Relaxed structures from a DFT study of In on Si's site at the Lomer edge dislocation in Si (Fd-3m)

They can include metastable forms and reference structures, such as a clean host or a free molecule. Learned potentials proposed many of the starting structures, and made any amorphous part.

The defect in the dipole's cell (InSi559, charge -1), relaxed in r2SCAN:
560
Lattice="19.118 -19.3038 -1.9265 19.1181 19.3038 1.9234 0 0 15.3992" pbc="T T T"
Si 19.198 -17.249 -0.001
Si 21.215 -15.867 -0.002
Si 17.387 -15.844 -0.002
Si 15.893 -11.682 -0.002
Si 19.626 -11.744 -0.002
Si 23.47 -11.733 -0.002
Si 12.128 -11.554 -0.003
Si 21.548 -10.35 -0.002
Si 25.449 -10.368 -0.003
Si 10.195 -10.291 -0.001
Si 14.051 -10.291 -0.003
Si 17.782 -10.321 -0.002
Si 8.275 -6.472 -0.001
Si 12.116 -6.471 -0.001
Si 15.828 -6.307 -0.002
Si 19.531 -6.195 -0.001
Si 23.387 -6.192 0.019
Si 31.294 -6.061 0.017
Si 27.356 -6.022 -0.011
Si 10.195 -5.238 -0.001
Si 6.492 -5.022 -0.001
Si 13.898 -5.022 -0.001
Si 17.578 -4.814 -0.003
Si 21.395 -4.809 -0.003
Si 25.259 -4.763 -0.003
Si 33.349 -4.745 0
Si 29.362 -4.593 -0.004
Si 9.003 -1.244 -0.001
Si 11.385 -1.244 0
Si 5.412 -0.765 0
Si 14.975 -0.763 -0.001
Si 1.542 -0.708 0
Si 18.846 -0.707 -0.002
Si 22.722 -0.668 -0.005
Si 35.905 -0.665 -0.003
Si 31.963 -0.545 -0.005
Si 26.609 -0.468 0.098
Si 18.847 -18.593 1.923
Si 17.578 -14.488 1.923
Si 21.395 -14.497 1.923
Si 19.529 -13.11 1.923
Si 23.396 -13.136 1.923
Si 15.825 -12.994 1.923
Si 10.195 -9.01 1.923
Si 14.053 -9.005 1.921
Si 17.782 -8.985 1.924
Si 21.543 -8.97 1.931
Si 25.451 -8.933 1.923
Si 29.313 -8.926 1.923
Si 8.263 -7.746 1.924
Si 12.127 -7.746 1.924
Si 15.896 -7.62 1.922
Si 19.626 -7.565 1.924
Si 23.457 -7.59 1.933
Si 27.378 -7.475 1.915
Si 10.194 -3.992 1.924
Si 6.584 -3.721 1.924
Si 13.806 -3.721 1.924
Si 17.39 -3.458 1.923
Si 21.216 -3.436 1.922
Si 25.163 -3.339 1.913
Si 33.463 -3.341 1.921
Si 29.307 -3.105 1.911
Si 8.506 -2.477 1.924
Si 11.883 -2.478 1.924
Si 4.987 -2.098 1.925
Si 15.402 -2.097 1.923
Si 19.199 -2.052 1.923
Si 23.056 -2.02 1.921
Si 35.569 -2.02 1.922
Si 27.04 -1.865 1.948
Si 31.566 -1.895 1.92
Si 7.939 1.896 1.924
Si 12.448 1.895 1.924
Si 3.938 2.022 1.925
Si 16.45 2.022 1.924
Si 20.309 2.056 1.922
Si 24.081 2.121 1.936
Si 34.52 2.099 1.921
Si 27.634 2.524 1.936
Si 30.996 2.476 1.919
Si 10.194 3.111 1.924
Si 6.044 3.343 1.924
Si 14.344 3.342 1.925
Si 18.292 3.437 1.924
Si 22.106 3.479 1.933
Si 25.693 3.733 1.928
Si 32.919 3.719 1.922
Si 29.329 4.019 1.936
Si 8.258 7.484 1.924
Si 12.131 7.483 1.925
Si 16.039 7.568 1.924
Si 19.878 7.566 1.923
Si 23.612 7.626 1.923
Si 27.381 7.748 1.923
Si 10.196 8.928 1.924
Si 14.061 8.931 1.925
Si 17.955 8.958 1.924
Si 21.723 8.987 1.923
Si 25.457 9.011 1.923
Si 23.683 12.995 1.923
Si 16.119 13.134 1.927
Si 19.98 13.109 1.924
Si 18.118 14.498 1.924
Si 21.931 14.488 1.923
Si 19.197 -17.25 3.848
Si 21.214 -15.868 3.847
Si 17.386 -15.846 3.847
Si 15.894 -11.682 3.849
Si 23.47 -11.734 3.848
Si 12.138 -11.539 3.849
Si 25.45 -10.368 3.847
Si 10.197 -10.288 3.849
Si 14.06 -10.282 3.849
Si 17.782 -10.322 3.849
Si 8.274 -6.471 3.849
Si 12.116 -6.471 3.849
Si 15.828 -6.308 3.849
Si 19.532 -6.196 3.848
Si 23.397 -6.169 3.847
Si 27.35 -6.031 3.844
Si 31.274 -6.036 3.846
Si 10.195 -5.238 3.849
Si 6.491 -5.022 3.849
Si 13.899 -5.022 3.849
Si 17.58 -4.815 3.848
Si 21.395 -4.807 3.847
Si 25.286 -4.734 3.841
Si 33.336 -4.739 3.847
Si 29.312 -4.565 3.84
Si 9.004 -1.244 3.849
Si 11.386 -1.245 3.849
Si 5.411 -0.765 3.849
Si 14.978 -0.764 3.848
Si 1.539 -0.709 3.85
Si 18.851 -0.709 3.848
Si 22.723 -0.667 3.847
Si 35.901 -0.666 3.847
Si 31.956 -0.543 3.845
Si 7.546 0.545 3.849
Si 12.843 0.545 3.849
Si 3.603 0.668 3.849
Si 16.786 0.668 3.848
Si 20.66 0.712 3.847
Si 34.091 0.766 3.846
Si 30.497 1.247 3.847
Si 28.113 1.254 3.845
Si 10.194 4.572 3.849
Si 6.17 4.741 3.849
Si 14.218 4.74 3.849
Si 18.112 4.808 3.849
Si 33.015 5.023 3.846
Si 8.232 6.036 3.849
Si 12.156 6.035 3.849
Si 16.111 6.166 3.85
Si 27.393 6.477 3.85
Si 17.957 10.348 3.85
Si 21.724 10.323 3.848
Si 25.458 10.296 3.847
Si 19.88 11.743 3.849
Si 23.614 11.683 3.848
Si 22.118 15.845 3.848
Si 18.292 15.869 3.849
Si 20.309 17.251 3.848
Si 19.624 -11.748 3.851
Si 21.545 -10.356 3.853
Si 26.661 -0.544 3.867
Si 24.526 0.773 3.85
Si 21.92 4.83 3.854
Si 25.605 5.033 3.851
Si 29.325 5.258 3.858
Si 19.971 6.204 3.852
Si 23.678 6.318 3.851
Si 31.244 6.487 3.853
Si 14.066 10.357 3.856
Si 16.041 11.732 3.851
Si 12.146 11.803 3.858
Si 18.847 -18.593 5.773
Si 17.575 -14.492 5.773
Si 21.394 -14.497 5.772
Si 19.525 -13.116 5.773
Si 23.396 -13.137 5.772
Si 15.824 -12.995 5.774
Si 10.196 -9.009 5.775
Si 14.054 -9.004 5.776
Si 17.783 -8.985 5.774
Si 21.551 -8.958 5.772
Si 25.45 -8.932 5.772
Si 29.311 -8.924 5.772
Si 8.263 -7.745 5.775
Si 12.127 -7.745 5.774
Si 15.897 -7.619 5.775
Si 19.627 -7.563 5.773
Si 23.468 -7.569 5.772
Si 27.375 -7.477 5.772
Si 10.195 -3.992 5.774
Si 6.584 -3.721 5.774
Si 13.807 -3.721 5.774
Si 17.392 -3.458 5.773
Si 21.219 -3.437 5.773
Si 25.167 -3.34 5.772
Si 33.46 -3.341 5.772
Si 29.311 -3.111 5.772
Si 8.506 -2.477 5.774
Si 11.884 -2.478 5.774
Si 4.986 -2.098 5.774
Si 15.403 -2.098 5.773
Si 19.201 -2.052 5.773
Si 23.059 -2.019 5.773
Si 35.567 -2.02 5.772
Si 27.06 -1.886 5.772
Si 31.565 -1.892 5.772
Si 7.939 1.895 5.774
Si 12.449 1.895 5.774
Si 3.938 2.021 5.774
Si 16.452 2.021 5.773
Si 20.31 2.055 5.773
Si 24.101 2.104 5.773
Si 34.517 2.098 5.771
Si 27.625 2.486 5.772
Si 30.999 2.477 5.772
Si 10.194 3.11 5.774
Si 6.044 3.342 5.773
Si 14.344 3.341 5.774
Si 18.293 3.436 5.773
Si 22.115 3.467 5.773
Si 25.7 3.727 5.772
Si 32.92 3.722 5.772
Si 29.316 3.999 5.772
Si 8.258 7.483 5.775
Si 12.13 7.483 5.775
Si 16.04 7.565 5.777
Si 19.874 7.571 5.774
Si 23.611 7.632 5.773
Si 27.382 7.753 5.773
Si 10.194 8.928 5.774
Si 14.062 8.927 5.779
Si 17.953 8.96 5.775
Si 21.721 8.99 5.773
Si 25.457 9.015 5.773
Si 23.681 12.995 5.773
Si 16.11 13.138 5.774
Si 19.975 13.111 5.774
Si 18.111 14.499 5.773
Si 21.928 14.488 5.773
Si 19.198 -17.249 7.698
Si 21.215 -15.868 7.697
Si 17.386 -15.845 7.698
Si 15.891 -11.683 7.699
Si 19.623 -11.748 7.694
Si 23.469 -11.734 7.696
Si 12.128 -11.555 7.7
Si 21.544 -10.357 7.692
Si 25.45 -10.368 7.697
Si 10.195 -10.291 7.699
Si 14.051 -10.292 7.699
Si 17.781 -10.322 7.698
Si 8.274 -6.471 7.699
Si 12.116 -6.471 7.699
Si 15.829 -6.307 7.699
Si 19.532 -6.195 7.698
Si 23.397 -6.169 7.698
Si 27.35 -6.031 7.7
Si 31.274 -6.036 7.699
Si 10.195 -5.237 7.699
Si 6.491 -5.022 7.699
Si 13.899 -5.022 7.699
Si 17.581 -4.814 7.699
Si 21.396 -4.807 7.699
Si 25.286 -4.734 7.703
Si 33.336 -4.739 7.698
Si 29.312 -4.565 7.704
Si 9.004 -1.244 7.698
Si 11.386 -1.244 7.699
Si 5.411 -0.765 7.699
Si 14.978 -0.764 7.698
Si 1.539 -0.709 7.699
Si 18.851 -0.709 7.699
Si 22.723 -0.667 7.699
Si 35.9 -0.666 7.696
Si 26.662 -0.544 7.678
Si 31.956 -0.543 7.699
Si 7.546 0.545 7.699
Si 12.843 0.545 7.699
Si 3.603 0.668 7.699
Si 16.786 0.668 7.698
Si 20.66 0.712 7.698
Si 24.526 0.773 7.696
Si 34.091 0.766 7.697
Si 30.497 1.247 7.698
Si 28.113 1.254 7.698
Si 10.194 4.571 7.699
Si 6.17 4.74 7.699
Si 14.218 4.739 7.699
Si 18.114 4.805 7.698
Si 21.92 4.829 7.692
Si 25.606 5.032 7.694
Si 33.015 5.022 7.698
Si 29.325 5.258 7.687
Si 8.232 6.034 7.699
Si 12.156 6.034 7.699
Si 16.114 6.161 7.699
Si 19.971 6.203 7.695
Si 23.678 6.318 7.695
Si 27.393 6.476 7.695
Si 31.244 6.486 7.691
Si 17.954 10.35 7.7
Si 21.723 10.324 7.699
Si 25.457 10.297 7.699
Si 14.057 10.369 7.699
Si 16.037 11.736 7.699
Si 19.878 11.744 7.699
Si 23.613 11.683 7.698
Si 12.131 11.823 7.699
Si 22.117 15.845 7.698
Si 18.29 15.869 7.698
Si 20.308 17.251 7.698
Si 18.849 -18.593 9.623
Si 17.576 -14.489 9.623
Si 21.394 -14.497 9.622
Si 19.528 -13.111 9.622
Si 23.395 -13.136 9.622
Si 15.822 -12.997 9.624
Si 10.195 -9.011 9.624
Si 14.052 -9.007 9.623
Si 17.782 -8.985 9.623
Si 21.543 -8.97 9.614
Si 25.451 -8.933 9.622
Si 29.313 -8.926 9.621
Si 8.263 -7.747 9.624
Si 12.126 -7.746 9.623
Si 15.894 -7.621 9.623
Si 19.626 -7.565 9.622
Si 23.456 -7.59 9.611
Si 27.378 -7.475 9.63
Si 10.194 -3.992 9.624
Si 6.584 -3.721 9.624
Si 13.806 -3.72 9.623
Si 17.39 -3.457 9.623
Si 21.216 -3.436 9.624
Si 25.163 -3.339 9.631
Si 33.463 -3.341 9.623
Si 29.308 -3.105 9.633
Si 8.506 -2.477 9.623
Si 11.883 -2.478 9.624
Si 4.987 -2.098 9.624
Si 15.402 -2.097 9.623
Si 19.2 -2.052 9.624
Si 23.056 -2.019 9.625
Si 35.569 -2.02 9.622
Si 27.04 -1.865 9.597
Si 31.565 -1.895 9.624
Si 7.939 1.895 9.624
Si 12.448 1.895 9.623
Si 3.938 2.021 9.624
Si 16.45 2.022 9.623
Si 20.309 2.055 9.624
Si 24.081 2.121 9.61
Si 34.519 2.098 9.622
Si 27.634 2.523 9.607
Si 30.996 2.476 9.627
Si 10.194 3.11 9.624
Si 6.044 3.342 9.624
Si 14.344 3.342 9.623
Si 18.292 3.435 9.624
Si 22.106 3.479 9.614
Si 25.693 3.733 9.617
Si 32.919 3.719 9.622
Si 29.329 4.018 9.609
Si 8.258 7.483 9.622
Si 12.131 7.483 9.623
Si 16.041 7.565 9.621
Si 19.879 7.565 9.623
Si 23.612 7.625 9.622
Si 27.381 7.748 9.622
Si 10.194 8.928 9.623
Si 14.063 8.927 9.619
Si 17.956 8.956 9.623
Si 21.724 8.986 9.622
Si 25.457 9.011 9.622
Si 23.681 12.995 9.623
Si 16.11 13.138 9.624
Si 19.975 13.111 9.623
Si 18.111 14.499 9.624
Si 21.928 14.489 9.623
Si 26.609 -0.469 11.448
Si 19.197 -17.249 11.548
Si 21.214 -15.867 11.547
Si 17.385 -15.845 11.548
Si 15.893 -11.682 11.548
Si 19.626 -11.744 11.547
Si 23.47 -11.733 11.547
Si 12.129 -11.553 11.548
Si 21.548 -10.35 11.547
Si 25.449 -10.368 11.547
Si 10.194 -10.292 11.548
Si 14.052 -10.291 11.548
Si 17.782 -10.321 11.548
Si 8.275 -6.472 11.549
Si 12.116 -6.471 11.548
Si 15.827 -6.309 11.548
Si 19.531 -6.195 11.546
Si 23.388 -6.192 11.526
Si 31.294 -6.061 11.528
Si 10.195 -5.238 11.548
Si 6.492 -5.023 11.549
Si 13.898 -5.023 11.548
Si 17.578 -4.815 11.548
Si 21.395 -4.809 11.548
Si 25.259 -4.762 11.547
Si 33.349 -4.745 11.545
Si 29.362 -4.593 11.548
Si 9.003 -1.244 11.548
Si 11.385 -1.244 11.549
Si 5.412 -0.764 11.549
Si 14.975 -0.763 11.548
Si 1.542 -0.708 11.549
Si 18.847 -0.707 11.548
Si 35.905 -0.665 11.546
Si 31.962 -0.545 11.549
Si 7.546 0.545 11.549
Si 12.841 0.545 11.548
Si 3.605 0.668 11.549
Si 16.783 0.669 11.548
Si 20.66 0.709 11.549
Si 24.51 0.793 11.518
Si 34.092 0.765 11.546
Si 30.483 1.236 11.546
Si 28.099 1.275 11.513
Si 10.194 4.572 11.548
Si 6.17 4.741 11.548
Si 14.218 4.74 11.548
Si 18.113 4.807 11.548
Si 21.925 4.821 11.549
Si 25.606 5.026 11.548
Si 33.012 5.019 11.548
Si 29.313 5.24 11.549
Si 8.232 6.036 11.548
Si 12.156 6.035 11.548
Si 16.112 6.165 11.548
Si 19.975 6.198 11.548
Si 23.679 6.314 11.548
Si 27.391 6.472 11.547
Si 31.233 6.474 11.549
Si 17.958 10.347 11.547
Si 21.725 10.322 11.547
Si 25.458 10.294 11.547
Si 14.067 10.357 11.541
Si 16.041 11.731 11.546
Si 19.881 11.742 11.547
Si 23.615 11.682 11.547
Si 12.146 11.803 11.539
Si 22.118 15.845 11.548
Si 18.292 15.87 11.548
Si 20.309 17.252 11.548
Si 27.356 -6.023 11.555
Si 22.722 -0.668 11.551
Si 18.849 -18.593 13.473
Si 17.576 -14.489 13.472
Si 21.394 -14.497 13.472
Si 19.528 -13.111 13.472
Si 23.395 -13.136 13.472
Si 15.822 -12.997 13.472
Si 10.195 -9.011 13.473
Si 14.052 -9.007 13.473
Si 17.784 -8.984 13.473
Si 21.552 -8.959 13.472
Si 25.451 -8.932 13.472
Si 29.315 -8.925 13.472
Si 8.263 -7.747 13.474
Si 12.127 -7.746 13.473
Si 15.896 -7.621 13.473
Si 19.628 -7.562 13.472
Si 23.467 -7.571 13.472
Si 27.378 -7.48 13.472
Si 10.193 -3.992 13.473
Si 6.586 -3.722 13.473
Si 13.801 -3.721 13.473
Si 17.377 -3.458 13.472
Si 21.192 -3.433 13.472
Si 25.063 -3.416 13.472
Si 33.52 -3.349 13.472
Si 29.495 -3.174 13.472
Si 8.506 -2.477 13.473
Si 11.88 -2.478 13.474
Si 4.992 -2.098 13.474
Si 15.394 -2.097 13.473
Si 19.182 -2.054 13.473
Si 23.035 -2.038 13.472
Si 35.6 -2.024 13.471
In 27.16 -1.93 13.473
Si 31.643 -1.921 13.472
Si 7.939 1.896 13.474
Si 12.448 1.896 13.473
Si 3.938 2.022 13.474
Si 16.451 2.022 13.473
Si 20.31 2.054 13.473
Si 24.101 2.099 13.473
Si 34.516 2.098 13.471
Si 27.617 2.472 13.471
Si 30.988 2.469 13.472
Si 10.194 3.111 13.473
Si 6.044 3.343 13.473
Si 14.344 3.342 13.474
Si 18.293 3.436 13.473
Si 22.119 3.462 13.473
Si 25.699 3.722 13.472
Si 32.912 3.714 13.472
Si 29.304 3.989 13.472
Si 8.258 7.484 13.473
Si 12.131 7.483 13.473
Si 16.039 7.567 13.473
Si 19.878 7.565 13.473
Si 23.612 7.626 13.472
Si 27.381 7.747 13.472
Si 10.196 8.928 13.474
Si 14.061 8.931 13.473
Si 17.955 8.957 13.473
Si 21.723 8.987 13.472
Si 25.457 9.01 13.472
Si 23.683 12.994 13.472
Si 16.119 13.133 13.47
Si 19.98 13.109 13.472
Si 18.118 14.497 13.473
Si 21.932 14.488 13.473
Si 7.546 0.545 15.399
Si 12.841 0.545 15.399
Si 3.605 0.669 15.399
Si 16.783 0.669 15.398
Si 20.66 0.709 15.397
Si 24.509 0.793 15.427
Si 34.093 0.765 15.397
Si 30.483 1.236 15.398
Si 28.099 1.276 15.429
Si 10.194 4.573 15.398
Si 6.17 4.741 15.398
Si 14.218 4.74 15.399
Si 18.113 4.807 15.398
Si 21.925 4.821 15.397
Si 25.606 5.026 15.396
Si 33.012 5.019 15.395
Si 29.313 5.24 15.395
Si 8.232 6.036 15.398
Si 12.157 6.035 15.398
Si 16.112 6.166 15.399
Si 19.975 6.198 15.398
Si 23.679 6.314 15.397
Si 27.391 6.472 15.398
Si 31.233 6.475 15.394
Si 17.956 10.348 15.398
Si 21.724 10.322 15.397
Si 25.458 10.295 15.397
Si 14.061 10.365 15.398
Si 16.04 11.734 15.398
Si 19.88 11.743 15.398
Si 23.614 11.682 15.397
Si 12.139 11.817 15.398
Si 22.127 15.844 15.398
Si 18.315 15.867 15.398
Si 20.322 17.251 15.398
